Relaxed surfaces of Hf3SnN2 (P63/mmc)

Miller indices refer to the conventional cell with roughly a = 3.3 Å, c = 19.2 Å. A slab's termination, or an adsorbate's site, needn't be the most stable one. Unless it was free, the lattice is the bulk crystal's, which may come from another functional.

A (0001) slab (6 Hf, 4 N and 2 Sn atoms), relaxed in r2SCAN with the first 5 atoms held:
12
Lattice="3.1944 0 0 -1.5972 2.7665 0 0 0 32.7653" pbc="T T F"
Hf 0 1.844 12.774
Sn 0 0 15.18
Hf 0 1.844 17.586
N 1.597 0.922 18.954
Hf 0 0 20.222
Hf 1.597 0.922 7.518
N 0 1.844 8.868
Hf 0 0 10.109
N 1.597 0.922 11.411
N 0 1.844 21.495
Hf 1.597 0.922 22.822
Sn 0 0 25.387

A (0001) slab (24 Hf, 16 N and 8 Sn atoms), relaxed in r2SCAN:
48
Lattice="3.1944 0 0 0 11.0659 0 0 0 35.1711" pbc="T T F"
Sn 0 0.099 7.456
Sn 1.597 8.297 7.548
Hf 0 1.853 9.908
Hf 1.597 4.609 9.913
Hf 0 7.332 9.942
Hf 1.597 10.16 9.986
N 1.597 0.939 11.273
N 0 3.701 11.284
N 1.597 6.434 11.286
N 0 9.193 11.265
Hf 1.597 2.763 12.519
Hf 0 5.529 12.53
Hf 1.597 8.299 12.54
Hf 0 11.064 12.545
N 0 1.843 13.821
N 1.597 4.606 13.831
N 0 7.373 13.832
N 1.597 10.139 13.826
Hf 1.597 0.915 15.189
Hf 0 3.681 15.186
Hf 1.597 6.452 15.194
Hf 0 9.218 15.195
Sn 1.597 2.762 17.581
Sn 0 5.529 17.584
Sn 1.597 8.295 17.59
Sn 0 11.062 17.587
Hf 1.597 0.919 19.977
Hf 0 3.685 19.976
Hf 1.597 6.448 19.982
Hf 0 9.214 19.985
N 0 1.84 21.339
N 1.597 4.606 21.345
N 1.597 10.138 21.34
N 0 7.376 21.35
Hf 1.597 2.766 22.632
Hf 0 5.531 22.626
Hf 0 11.062 22.641
Hf 1.597 8.296 22.652
N 1.597 0.901 23.885
N 0 3.66 23.907
N 1.597 6.472 23.898
N 0 9.234 23.887
Hf 0 1.799 25.229
Hf 1.597 4.627 25.185
Hf 0 7.386 25.263
Hf 1.597 10.142 25.258
Sn 1.597 2.764 27.623
Sn 0 5.632 27.715
